Relaxed surfaces of PtAlSi (Cmce)

Miller indices refer to the conventional cell with roughly a = 11.4 Å, b = 5.8 Å, c = 5.8 Å. A slab's termination, or an adsorbate's site, needn't be the most stable one. Unless it was free, the lattice is the bulk crystal's, which may come from another functional.

A (100) slab (8 Al, 8 Pt and 8 Si atoms), relaxed in r2SCAN:
24
Lattice="5.741 0 0 0 5.7403 0 0 0 25.7445" pbc="T T F"
Si 2.028 2.025 7.534
Si 3.713 3.716 7.534
Pt 2.871 0 8.464
Pt 0 2.87 8.469
Al 1.46 1.445 10.05
Al 4.28 1.471 9.957
Al 1.461 4.269 9.957
Al 4.281 4.295 10.05
Pt 0 0 11.441
Pt 2.871 2.87 11.613
Si 2.03 0.827 12.835
Si 3.711 4.913 12.835
Si 4.9 2.043 12.91
Si 0.841 3.697 12.91
Pt 0 0 14.131
Pt 2.871 2.87 14.304
Al 4.331 1.425 15.695
Al 1.41 4.315 15.695
Al 1.409 1.399 15.787
Al 4.332 4.341 15.787
Pt 2.871 0 17.275
Pt 0 2.87 17.28
Si 4.899 0.846 18.21
Si 0.842 4.895 18.21

A (100) slab (8 Al, 8 Pt and 8 Si atoms), relaxed in r2SCAN with the first 12 atoms held:
24
Lattice="5.741 0 0 0 5.7403 0 0 0 24.3989" pbc="T T F"
Al 1.449 1.435 9.991
Al 4.319 1.435 9.991
Al 1.422 4.305 9.991
Al 4.292 4.305 9.991
Pt 2.871 0 11.527
Pt 0 2.87 11.527
Si 4.899 0.841 12.872
Si 2.028 2.029 12.872
Si 3.713 3.712 12.872
Si 0.842 4.899 12.872
Pt 2.871 0 14.218
Pt 0 2.87 14.218
Si 2.072 0.798 7.509
Si 4.943 2.073 7.509
Si 0.798 3.668 7.509
Si 3.669 4.943 7.509
Pt 0 0 8.326
Pt 2.871 2.87 8.326
Al 1.44 1.44 15.727
Al 4.311 1.431 15.727
Al 1.43 4.31 15.727
Al 4.301 4.301 15.727
Pt 0 0 17.099
Pt 2.871 2.87 17.099

A (311) slab (16 Al, 16 Pt and 16 Si atoms), relaxed in r2SCAN:
48
Lattice="8.1185 0 0 -2.0288 8.3832 0 0 0 24.2272" pbc="T T F"
Si 0 2.047 7.249
Al 2.042 5.886 7.5
Al 6.08 5.865 7.483
Pt 2.006 3.293 7.608
Pt 6.114 3.293 7.603
Si 2.841 0.982 7.943
Si 5.27 1.001 7.967
Pt -0.013 6.986 8.339
Pt 4.075 6.996 8.357
Si 0.003 0.081 8.52
Al 4.066 4.411 8.603
Al -0.004 4.451 8.615
Si 2.032 7.34 9.903
Al 2.036 2.994 10.072
Al 6.08 2.978 10.083
Pt 2.033 0.476 10.312
Pt 6.083 0.479 10.327
Si -0.84 6.491 10.688
Si 4.906 6.48 10.682
Pt -0.004 4.074 11.114
Pt 4.058 4.063 11.129
Al 0.01 1.528 11.402
Al 4.047 1.523 11.419
Si 2.03 5.595 11.535
Si 6.087 4.351 12.693
Al 2.018 0.035 12.825
Al 6.099 0.04 12.808
Pt 0.003 5.873 13.113
Pt 4.06 5.883 13.099
Si 0.839 3.456 13.54
Si 3.212 3.467 13.545
Pt -0.005 1.087 13.916
Pt 4.064 1.084 13.9
Al 2.037 6.968 14.144
Al 6.082 6.953 14.155
Si 6.086 2.606 14.324
Al 0.003 5.495 15.613
Al 4.052 5.535 15.625
Si 2.025 1.482 15.707
Pt 4.043 2.95 15.87
Pt 0.011 2.96 15.888
Si 4.876 0.562 16.26
Si 7.305 0.581 16.284
Pt 2.003 6.653 16.624
Pt 6.111 6.654 16.619
Al 2.038 4.082 16.744
Al 6.075 4.061 16.727
Si -0.001 7.899 16.979

A (111) slab (24 Al, 24 Pt and 24 Si atoms), relaxed in r2SCAN:
72
Lattice="8.1185 0 0 4.0598 12.2185 0 0 0 25.7071" pbc="T T F"
Si 4.192 0.317 6.954
Si 2.24 1.683 7.446
Al 8.08 10.205 8.069
Si 6.121 1.155 8.185
Al 2.081 4.129 8.24
Al 6.205 4.007 8.284
Al 4.014 10.075 8.352
Pt 8.249 2.611 8.532
Si 8.117 7.226 8.451
Pt 4.154 2.737 8.611
Pt 6.115 8.797 8.68
Pt 10.053 8.79 8.673
Pt 8 0.064 9.476
Pt 4.023 0.172 9.54
Pt 6.183 6.174 9.504
Pt 10.124 6.199 9.49
Si 4.071 7.606 9.662
Si 1.931 1.42 9.919
Al 8.166 4.691 10.008
Al 4.106 4.833 9.995
Al 6.086 10.899 9.983
Al 10.046 10.889 9.984
Si 4.935 2.056 10.928
Si 7.307 2.055 10.951
Si 6.923 8.145 10.965
Si 9.285 8.147 10.96
Al 2.034 5.419 11.889
Al 6.11 5.412 11.922
Si 4.057 8.485 11.921
Al 4.039 11.524 11.88
Al 8.118 11.545 11.938
Si 2.043 2.407 12.071
Pt 4.063 3.961 12.385
Pt 8.14 3.957 12.423
Pt 6.057 10.065 12.361
Pt 10.152 10.08 12.378
Pt 4.093 1.438 13.346
Pt 8.118 1.423 13.329
Pt 6.088 7.543 13.322
Pt 10.13 7.546 13.284
Si 8.107 9.096 13.636
Si 6.094 3.019 13.787
Al 4.041 6.092 13.785
Al 8.117 6.085 13.818
Al 6.093 12.177 13.769
Al 10.172 12.198 13.827
Si 3.227 3.359 14.742
Si 8.984 3.357 14.747
Si 5.216 9.448 14.779
Si 10.962 9.449 14.756
Al 4.064 0.605 15.724
Al 8.223 0.615 15.723
Al 6.045 6.671 15.712
Al 10.103 6.812 15.699
Si 8.22 10.084 15.788
Si 6.079 3.898 16.045
Pt 3.968 5.33 16.203
Pt 8.145 5.305 16.218
Pt 6.128 11.331 16.167
Pt 10.27 11.439 16.232
Pt 4.035 2.707 17.027
Pt 8.216 2.713 17.035
Pt 5.997 8.767 17.096
Pt 10.02 8.893 17.175
Si 2.033 4.277 17.256
Al 6.136 1.429 17.355
Al 3.946 7.496 17.423
Al 8.069 7.375 17.467
Si 4.03 10.348 17.522
Al 2.07 1.299 17.638
Si 7.911 9.821 18.261
Si 5.958 11.186 18.753

A (201) slab (12 Al, 12 Pt and 12 Si atoms), relaxed in r2SCAN:
36
Lattice="5.741 0 0 -2.8705 8.1335 0 0 0 25.228" pbc="T T F"
Si 1.384 7.05 7.371
Pt 2.86 5.179 7.524
Al 1.542 3.033 7.574
Al 4.238 3.065 7.591
Pt 2.907 0.969 7.705
Si -1.857 7.449 7.894
Si 4.986 0.579 9.074
Al -1.41 5.086 9.548
Pt 0.014 2.969 9.604
Al 1.43 5.058 9.579
Pt 0.041 7.139 9.585
Si 2.058 1.379 9.974
Si 3.707 2.582 11.199
Pt 0 1.038 11.492
Pt 2.889 4.957 11.644
Al -1.415 7.062 11.627
Al 1.471 7.056 11.644
Si 0.846 3.431 12.025
Si -0.846 4.609 13.203
Al 1.415 0.978 13.601
Al 4.27 0.984 13.584
Pt 2.852 3.084 13.584
Pt 0 7.002 13.736
Si 2.035 5.458 14.029
Si -2.058 6.662 15.253
Pt -0.041 0.901 15.643
Al 4.311 2.982 15.649
Pt -0.014 5.071 15.624
Al 1.41 2.954 15.68
Si 0.755 7.461 16.154
Si 1.857 0.591 17.333
Pt 2.834 7.071 17.523
Al 1.503 4.975 17.637
Pt 2.881 2.862 17.703
Al -1.542 5.007 17.653
Si 4.357 0.99 17.857

A (310) slab (16 Al, 16 Pt and 16 Si atoms), relaxed in r2SCAN:
48
Lattice="5.7403 0 0 0 10.3616 0 0 0 26.3504" pbc="T T F"
Pt 2.814 4.015 7.253
Si 2.022 1.752 7.373
Al 1.536 6.113 7.718
Al 4.206 6.075 7.73
Si 3.676 0.211 8.192
Pt 2.876 8.126 8.151
Pt 0.035 1.426 8.67
Si 0.913 9.529 8.682
Al 4.311 3.547 9.174
Al 1.386 3.578 9.243
Si 4.909 8.145 9.529
Pt 0.007 5.629 9.624
Si 2.05 7.16 10.323
Pt 2.866 9.562 10.431
Al 1.446 1.209 10.823
Al 4.302 1.234 10.8
Si 3.698 5.717 11.237
Pt 2.868 3.265 11.263
Pt 5.733 7.183 11.84
Si 0.845 4.705 11.868
Al 1.427 9.197 12.445
Al 4.306 9.221 12.431
Si 4.908 3.316 12.806
Pt 0.003 0.882 12.869
Si 2.038 2.345 13.544
Pt 2.873 4.779 13.481
Al 1.436 6.801 13.919
Al 4.297 6.825 13.906
Si 3.715 0.956 14.482
Pt 2.863 8.84 14.51
Pt 5.738 2.396 15.087
Si 0.828 10.305 15.113
Al 4.316 4.452 15.528
Al 1.432 4.427 15.55
Pt 5.736 6.46 15.92
Si 4.92 8.863 16.027
Pt 2.877 0.032 16.726
Si 2.039 7.877 16.821
Al 4.256 2.083 17.108
Al 1.441 2.114 17.177
Pt 2.905 4.234 17.68
Si 3.783 6.493 17.669
Si 0.806 5.45 18.158
Pt 0.006 7.897 18.2
Al 1.336 9.947 18.62
Al 4.406 9.909 18.633
Si 4.893 3.908 18.977
Pt 5.684 1.646 19.097

A (210) slab (24 Al, 24 Pt and 24 Si atoms), relaxed in r2SCAN:
72
Lattice="5.7403 0 0 0 16.2682 0 0 0 25.2277" pbc="T T F"
Si 4.249 5.118 7.356
Si 4.361 13.252 7.356
Pt 5.712 7.007 7.525
Pt 2.898 15.141 7.525
Al 1.54 1.011 7.599
Al 4.236 1 7.563
Al 1.33 9.145 7.599
Al 4.375 9.135 7.563
Pt 2.892 3.085 7.705
Pt 5.718 11.219 7.705
Si 0.997 4.746 7.915
Si 1.873 12.88 7.915
Si 4.962 3.482 9.09
Si 3.648 11.616 9.09
Pt 5.734 1.083 9.601
Pt 2.899 5.049 9.583
Al 1.462 7.101 9.553
Al 4.299 7.131 9.578
Pt 2.877 9.218 9.601
Pt 5.712 13.183 9.583
Al 1.408 15.236 9.553
Al 4.311 15.266 9.578
Si 2.05 2.671 9.974
Si 0.82 10.805 9.974
Si 3.696 1.47 11.199
Si 4.914 9.604 11.199
Pt 0.001 3.013 11.49
Pt 2.869 11.147 11.49
Al 1.437 5.118 11.633
Al 4.322 5.139 11.639
Pt 0.017 7.231 11.643
Al 1.433 13.252 11.633
Al 4.289 13.273 11.639
Pt 2.853 15.365 11.643
Si 0.843 0.622 12.021
Si 2.027 8.756 12.021
Si 3.713 7.573 13.207
Si 4.897 15.707 13.207
Pt 2.887 0.964 13.585
Al 1.451 3.056 13.589
Al 4.307 3.076 13.595
Pt 5.723 9.098 13.585
Al 1.419 11.19 13.589
Al 4.304 11.211 13.595
Pt 2.872 5.181 13.738
Pt 5.739 13.315 13.738
Si 0.826 6.724 14.029
Si 2.044 14.858 14.029
Si 4.92 5.523 15.254
Si 3.69 13.657 15.254
Al 1.429 1.063 15.65
Pt 0.029 3.146 15.644
Pt 2.863 7.111 15.627
Al 1.441 9.197 15.65
Pt 2.842 11.28 15.644
Pt 0.007 15.245 15.627
Al 4.333 1.093 15.675
Al 4.278 9.227 15.675
Si 2.092 4.713 16.138
Si 0.778 12.847 16.138
Si 3.867 3.448 17.313
Si 4.743 11.582 17.313
Pt 0.022 5.109 17.523
Pt 2.848 13.243 17.523
Al 4.41 7.184 17.628
Al 4.2 15.318 17.628
Pt 2.842 1.187 17.703
Al 1.365 7.194 17.664
Pt 0.028 9.321 17.703
Al 1.505 15.328 17.664
Si 1.379 3.077 17.872
Si 1.491 11.211 17.872
